Relaxed structures from a DFT study of the aqueous cleavage of the Si-O bond of Si(OH)3-OAl(OH)3⁻ (a cluster model of a silicate of Al) by HF2⁻; 3 further explicit waters

They can include metastable forms and fragments. Learned potentials proposed many of the starting structures.

The reactants' complex (1 Al, 2 F, 13 H, 10 O and 1 Si atoms, charge -2, singlet), relaxed in B3LYP-D4 in a continuum of water:
27
pbc="F F F"
O -0.806 -2.739 -1.109
Al -0.884 -1.424 0.046
O -1.862 -1.631 1.485
O 0.833 -1.098 0.597
O -1.437 -0.012 -0.804
Si -1.188 1.566 -0.997
O -2.333 2.276 -1.953
O -1.325 2.365 0.427
O 0.254 1.853 -1.727
F 2.145 0.14 -1.166
F 1.268 0.202 2.63
O -1.278 0.843 2.653
O 1.178 -1.753 -2.872
O 2.808 1.69 0.998
H -0.542 -3.613 -0.789
H -1.681 -2.38 2.069
H 1.003 -0.582 1.486
H -2.287 2.088 -2.902
H -1.325 1.815 1.258
H 0.995 1.215 -1.534
H 1.418 -0.651 -0.104
H -1.621 -0.027 2.343
H -0.303 0.672 2.737
H 0.484 -2.157 -2.303
H 1.571 -1.054 -2.303
H 2.265 1.206 1.663
H 2.648 1.188 0.169

The products' complex (1 Al, 2 F, 13 H, 10 O and 1 Si atoms, charge -2, singlet), relaxed in B3LYP-D4 in a continuum of water:
27
pbc="F F F"
O -2.074 -1.918 0.636
Al -1.867 -1.032 -0.884
O -3.206 -1.272 -2.003
O -0.398 -1.516 -1.762
O -1.65 0.673 -0.479
Si 1.618 1.45 -1.675
O 0.086 1.91 -1.933
O 2.44 2.328 -0.593
O 1.729 -0.139 -1.336
F 2.386 1.748 -3.069
F 1.834 1.971 1.805
O -0.263 -1.363 2.581
O 2.176 -0.631 1.424
O -0.723 1.374 2.066
H -2.286 -2.86 0.573
H -4.098 -1.132 -1.659
H -0.301 -2.432 -2.054
H -0.634 1.443 -1.382
H 2.2 2.216 0.392
H 0.919 -0.724 -1.538
H -1.353 0.912 0.429
H 0.604 -1.215 2.137
H -0.89 -1.624 1.858
H 2.067 -0.602 0.45
H 2.105 0.326 1.674
H -0.642 0.447 2.382
H 0.222 1.662 1.959

An intermediate (1 Al, 2 F, 13 H, 10 O and 1 Si atoms, charge -2, singlet), relaxed in B3LYP-D4 in a continuum of water:
27
pbc="F F F"
O -1.029 -2.792 -0.384
Al -1.142 -1.263 0.503
O -2.463 -1.185 1.653
O 0.419 -1.27 1.44
O -1.222 0.119 -0.525
Si -0.385 1.362 -1.179
O 1.275 1.538 -0.843
O -0.738 2.546 0.086
O -1.187 2.317 -2.321
F 0.168 0.337 -2.552
F 0.645 0.044 3.4
O 0.501 2.56 2.53
O 0.98 -2.211 -2.184
O 2.469 -0.871 -0.235
H -1.805 -3.06 -0.894
H -2.604 -1.951 2.225
H 1.247 -1.156 0.89
H 1.437 2.127 -0.093
H -1.687 2.657 0.235
H -1.162 1.924 -3.205
H 0.522 -0.662 2.352
H 0.029 2.517 1.662
H 0.544 1.627 2.85
H 0.272 -2.53 -1.57
H 0.677 -1.304 -2.414
H 2.143 0.028 -0.486
H 2.095 -1.45 -0.941

An intermediate (1 Al, 2 F, 13 H, 10 O and 1 Si atoms, charge -2, singlet), relaxed in B3LYP-D4 in a continuum of water:
27
pbc="F F F"
O 0.324 -2.53 -1.399
Al -0.355 -1.682 -0.011
O -2.104 -1.878 0.055
O 0.388 -2.078 1.53
O 0.028 0.059 -0.304
Si 0.276 1.109 -1.823
O 1.385 1.983 -0.896
O -1.327 1.572 -1.825
O 0.771 -0.201 -2.714
F -0.793 1.459 1.649
F 0.567 2.136 -3.169
O 1.021 0.136 3
O -2.981 0.743 0.354
O 2.978 0.992 1.164
H -2.248 1.062 0.94
H -2.538 -2.289 -0.705
H -0.242 0.644 0.48
H 1.767 2.733 -1.374
H -1.898 1.223 -1.108
H 0.696 -1.092 -2.294
H 1.133 -3.039 -1.257
H 0.318 0.713 2.6
H 0.032 -2.831 2.02
H -2.786 -0.219 0.255
H 0.841 -0.733 2.562
H 2.332 0.684 1.84
H 2.415 1.325 0.429
